Relaxed structures: Ca2Pt2Ge

One point defect at a time was put into Ca2Pt2Ge: Ge vacancy; Pt vacancy; Ge-on-Pt antisite. The perfect cell has 30 atoms. Its lattice was held, and the atoms relaxed.

Ca2Pt2Ge (Fdd2), relaxed in r2SCAN+D3(BJ)-ATM:
{"group": "Fdd2", "cell": {"a": 9.765, "b": 15.621, "c": 5.524}, "sites": [["Ca", "16b", 0.084, 0.2042, 0.9988], ["Ge", "8a", 0, 0, 0.2693], ["Pt", "16b", 0.0892, 0.1262, 0.5003]]}

A neutral Ge vacancy in Ca2Pt2Ge (Fdd2), 30-atom cell, relaxed in r2SCAN:
29
Lattice="4.8982 7.8487 0 4.8982 -7.8487 0 4.8982 0 -8.336" pbc="T T T"
Ca 9 -4.64 -8.272
Ca 10.593 4.64 -8.272
Ge 9.796 0 -7.098
Pt 8.213 -1.929 -6.887
Ca 13.09 -0.69 -6.93
Ca 6.503 0.69 -6.93
Pt 11.379 1.929 -6.887
Ge 7.347 -3.924 -5.655
Pt 9.028 -5.849 -5.554
Pt 5.667 -1.999 -5.554
Ca 10.639 -3.148 -5.549
Ca 8.954 3.148 -5.549
Ca 8.089 -0.686 -4.162
Ca 11.504 0.686 -4.162
Pt 6.432 2.024 -4.227
Pt 8.262 5.825 -4.227
Ca 5.715 -3.24 -2.787
Pt 8.915 2.007 -2.768
Ca 4.082 3.24 -2.787
Ge 7.347 3.924 -2.825
Pt 5.779 5.841 -2.768
Ge 9.796 0 -1.579
Pt 6.498 -5.95 -1.396
Pt 8.196 -1.899 -1.396
Ca 3.266 -0.805 -1.368
Ca 6.53 0.805 -1.368
Ge 7.347 -3.924 -0.171
Pt 5.773 -1.978 -0.017
Pt 4.024 1.978 -0.017

A neutral Ge vacancy in Ca2Pt2Ge (Fdd2), 30-atom cell, relaxed in PBEsol:
29
Lattice="4.852 7.8118 0 4.852 -7.8118 0 4.852 0 -8.29" pbc="T T T"
Ca 8.911 -4.625 -8.229
Ca 10.497 4.625 -8.229
Ge 9.704 0 -7.041
Pt 8.129 -1.923 -6.861
Ca 12.962 -0.69 -6.896
Ca 6.446 0.69 -6.896
Pt 11.279 1.923 -6.861
Ge 7.278 -3.906 -5.607
Pt 8.938 -5.829 -5.521
Ca 10.536 -3.137 -5.52
Pt 5.617 -1.983 -5.521
Ca 8.872 3.137 -5.52
Pt 6.377 2.005 -4.204
Pt 8.179 5.807 -4.204
Ca 8.016 -0.688 -4.142
Ca 11.392 0.688 -4.142
Ca 5.66 -3.219 -2.77
Pt 8.837 1.995 -2.756
Ca 4.044 3.219 -2.77
Ge 7.278 3.906 -2.816
Pt 5.719 5.817 -2.756
Ge 9.704 0 -1.553
Pt 6.442 -5.917 -1.39
Pt 8.113 -1.895 -1.39
Ca 3.238 -0.791 -1.373
Ca 6.466 0.791 -1.373
Ge 7.278 -3.906 -0.147
Pt 5.707 -1.971 -0.017
Pt 3.997 1.971 -0.017

A neutral Ge vacancy in Ca2Pt2Ge (Fdd2), 30-atom cell, relaxed in r2SCAN+D3(BJ)-ATM:
29
Lattice="4.8826 7.8107 0 4.8826 -7.8107 0 4.8826 0 -8.2859" pbc="T T T"
Ca 8.965 -4.621 -8.225
Ca 10.565 4.621 -8.225
Ge 9.765 0 -7.036
Pt 8.183 -1.925 -6.851
Ca 13.048 -0.687 -6.896
Ca 6.482 0.687 -6.896
Pt 11.347 1.925 -6.851
Ge 7.324 -3.905 -5.601
Pt 9 -5.837 -5.521
Ca 10.606 -3.138 -5.519
Pt 5.647 -1.974 -5.521
Ca 8.924 3.138 -5.519
Pt 6.416 2.003 -4.2
Pt 8.232 5.807 -4.2
Ca 8.07 -0.681 -4.142
Ca 11.46 0.681 -4.142
Ca 5.7 -3.222 -2.774
Pt 8.894 1.996 -2.754
Ca 4.065 3.222 -2.774
Ge 7.324 3.905 -2.795
Pt 5.754 5.815 -2.754
Ge 9.765 0 -1.547
Pt 6.485 -5.917 -1.394
Pt 8.163 -1.893 -1.394
Ca 3.261 -0.797 -1.37
Ca 6.504 0.797 -1.37
Ge 7.324 -3.905 -0.147
Pt 5.746 -1.966 -0.022
Pt 4.019 1.966 -0.022

A neutral Pt vacancy in Ca2Pt2Ge (Fdd2), 30-atom cell, relaxed in r2SCAN:
29
Lattice="4.8982 7.8487 0 4.8982 -7.8487 0 4.8982 0 -8.336" pbc="T T T"
Ca 10.65 4.712 -8.303
Ge 9.784 0.071 -7.083
Pt 8.221 -1.871 -6.956
Ca 6.538 0.782 -6.96
Ca 13.073 -0.748 -6.919
Pt 11.376 1.903 -6.946
Ge 7.36 -3.896 -5.732
Ca 10.622 -3.223 -5.554
Ca 8.991 3.191 -5.599
Pt 8.923 -5.844 -5.539
Pt 5.773 -1.976 -5.538
Ge 4.889 0.006 -4.264
Ca 8.17 -0.725 -4.165
Ca 11.418 0.702 -4.156
Pt 6.458 1.946 -4.165
Pt 8.224 5.897 -4.155
Ge 7.352 3.914 -2.888
Ca 5.723 -3.203 -2.757
Pt 8.893 1.938 -2.82
Ca 4.038 3.19 -2.755
Pt 5.763 5.828 -2.767
Ge 9.802 -0.013 -1.513
Pt 6.428 -5.85 -1.399
Pt 8.246 -1.995 -1.353
Ca 3.241 -0.748 -1.399
Ca 6.614 0.651 -1.365
Ge 7.341 -3.972 -0.072
Ca 4.066 -4.617 0
Pt 5.759 -1.964 0

A neutral Pt vacancy in Ca2Pt2Ge (Fdd2), 30-atom cell, relaxed in PBEsol:
29
Lattice="4.852 7.8118 0 4.852 -7.8118 0 4.852 0 -8.29" pbc="T T T"
Ca 10.546 4.688 -8.259
Ge 9.681 0.083 -7.051
Pt 8.14 -1.863 -6.919
Ca 12.947 -0.745 -6.887
Ca 6.474 0.776 -6.924
Pt 11.282 1.894 -6.907
Ge 7.292 -3.878 -5.684
Ca 8.91 3.173 -5.565
Pt 8.85 -5.818 -5.511
Ca 10.522 -3.205 -5.525
Pt 5.712 -1.965 -5.514
Ge 4.844 0.003 -4.23
Ca 8.09 -0.724 -4.143
Ca 11.313 0.7 -4.138
Pt 6.407 1.937 -4.146
Pt 8.138 5.867 -4.139
Ge 7.284 3.895 -2.855
Pt 8.82 1.929 -2.807
Pt 5.7 5.801 -2.757
Ca 5.67 -3.185 -2.745
Ca 4.005 3.17 -2.737
Ge 9.71 -0.015 -1.49
Pt 6.372 -5.823 -1.394
Pt 8.157 -1.984 -1.351
Ca 3.208 -0.751 -1.396
Ca 6.544 0.658 -1.361
Ge 7.276 -3.957 -0.059
Ca 4.032 -4.596 0
Pt 5.701 -1.95 -0.003

A neutral Pt vacancy in Ca2Pt2Ge (Fdd2), 30-atom cell, relaxed in r2SCAN+D3(BJ)-ATM:
29
Lattice="4.8826 7.8107 0 4.8826 -7.8107 0 4.8826 0 -8.2859" pbc="T T T"
Ca 10.619 4.683 -8.258
Ge 9.745 0.078 -7.036
Pt 8.191 -1.864 -6.916
Ca 13.035 -0.741 -6.883
Ca 6.517 0.778 -6.922
Pt 11.34 1.9 -6.914
Ge 7.335 -3.877 -5.679
Ca 8.959 3.173 -5.574
Pt 8.898 -5.82 -5.513
Ca 10.591 -3.208 -5.524
Pt 5.748 -1.961 -5.508
Ge 4.872 0.006 -4.216
Ca 8.146 -0.724 -4.143
Ca 11.378 0.698 -4.139
Pt 6.443 1.94 -4.145
Pt 8.191 5.864 -4.135
Pt 8.874 1.926 -2.809
Ge 7.329 3.894 -2.847
Pt 5.738 5.802 -2.757
Ca 5.71 -3.188 -2.745
Ca 4.025 3.167 -2.737
Ge 9.771 -0.014 -1.485
Pt 6.418 -5.822 -1.393
Ca 3.232 -0.738 -1.395
Ca 6.586 0.653 -1.362
Pt 8.214 -1.988 -1.349
Ge 2.443 3.852 -0.054
Ca 4.053 -4.594 -0.004
Pt 5.739 -1.953 0

A neutral Ge-on-Pt antisite in Ca2Pt2Ge (Fdd2), 30-atom cell, relaxed in r2SCAN:
30
Lattice="4.8982 7.8487 0 4.8982 -7.8487 0 4.8982 0 -8.336" pbc="T T T"
Ca 8.993 -4.632 -8.318
Ge 12.22 -3.842 -8.328
Ge 9.692 -0.003 -6.972
Pt 8.188 -1.97 -6.929
Ca 13.052 -0.742 -6.935
Ca 6.539 0.696 -6.934
Pt 11.358 1.864 -6.922
Ge 7.307 -3.964 -5.713
Ca 10.61 -3.19 -5.554
Ca 8.945 3.215 -5.576
Pt 8.947 -5.849 -5.549
Pt 5.766 -2.009 -5.539
Ge 4.911 -0.005 -4.319
Pt 6.502 1.935 -4.179
Pt 8.221 5.925 -4.16
Ca 8.172 -0.712 -4.137
Ca 11.432 0.734 -4.137
Ge 7.351 3.932 -2.921
Ca 5.734 -3.215 -2.758
Pt 8.947 1.999 -2.761
Ca 4.087 3.244 -2.817
Pt 5.769 5.858 -2.767
Ge 9.824 0.007 -1.511
Pt 8.222 -1.937 -1.369
Ca 3.282 -0.795 -1.395
Ca 6.555 0.712 -1.403
Pt 6.508 -5.87 -1.322
Ge 4.101 1.94 -0.194
Pt 5.721 -1.904 -0.034
Ca 5.709 4.655 0

A neutral Ge-on-Pt antisite in Ca2Pt2Ge (Fdd2), 30-atom cell, relaxed in PBEsol:
30
Lattice="4.852 7.8118 0 4.852 -7.8118 0 4.852 0 -8.29" pbc="T T T"
Ca 8.906 -4.611 -8.277
Ge 12.107 -3.835 -8.27
Pt 8.103 -1.96 -6.898
Ca 12.928 -0.739 -6.897
Ge 9.612 -0.009 -6.915
Ca 6.476 0.697 -6.897
Pt 11.252 1.873 -6.902
Ge 7.238 -3.94 -5.661
Pt 8.863 -5.829 -5.531
Ca 10.508 -3.173 -5.525
Pt 5.702 -1.991 -5.513
Ca 8.864 3.202 -5.542
Ge 4.86 -0.001 -4.266
Pt 6.446 1.93 -4.164
Ca 8.095 -0.716 -4.119
Ca 11.321 0.73 -4.122
Pt 8.134 5.892 -4.142
Ge 7.279 3.909 -2.883
Pt 8.87 1.985 -2.755
Ca 4.045 3.224 -2.809
Pt 5.706 5.831 -2.757
Ca 5.678 -3.196 -2.745
Ge 9.731 0.005 -1.487
Pt 8.137 -1.933 -1.366
Ca 3.25 -0.788 -1.391
Ca 6.502 0.704 -1.403
Pt 6.453 -5.844 -1.323
Ge 4.079 1.933 -0.192
Pt 5.667 -1.898 -0.032
Ca 5.657 4.645 -0.002

A neutral Ge-on-Pt antisite in Ca2Pt2Ge (Fdd2), 30-atom cell, relaxed in r2SCAN+D3(BJ)-ATM:
30
Lattice="4.8826 7.8107 0 4.8826 -7.8107 0 4.8826 0 -8.2859" pbc="T T T"
Ca 8.962 -4.608 -8.274
Ge 12.185 -3.829 -8.258
Pt 8.157 -1.963 -6.89
Ca 13.014 -0.736 -6.898
Ge 9.658 0.001 -6.919
Ca 6.516 0.695 -6.897
Pt 11.324 1.863 -6.89
Ge 7.283 -3.944 -5.659
Pt 8.921 -5.828 -5.526
Ca 10.579 -3.175 -5.524
Pt 5.741 -1.994 -5.509
Ca 8.914 3.201 -5.547
Ge 4.893 -0.004 -4.268
Pt 6.486 1.93 -4.16
Ca 8.148 -0.71 -4.116
Ca 11.39 0.729 -4.119
Pt 8.187 5.893 -4.14
Ge 7.328 3.912 -2.88
Pt 8.928 1.986 -2.751
Ca 4.069 3.226 -2.806
Pt 5.743 5.832 -2.757
Ca 5.72 -3.199 -2.745
Ge 9.792 0.005 -1.483
Pt 8.19 -1.933 -1.363
Ca 3.274 -0.79 -1.392
Ca 6.533 0.709 -1.401
Pt 6.495 -5.842 -1.319
Ge 4.097 1.932 -0.196
Pt 5.701 -1.894 -0.035
Ca 5.695 4.632 -0.004
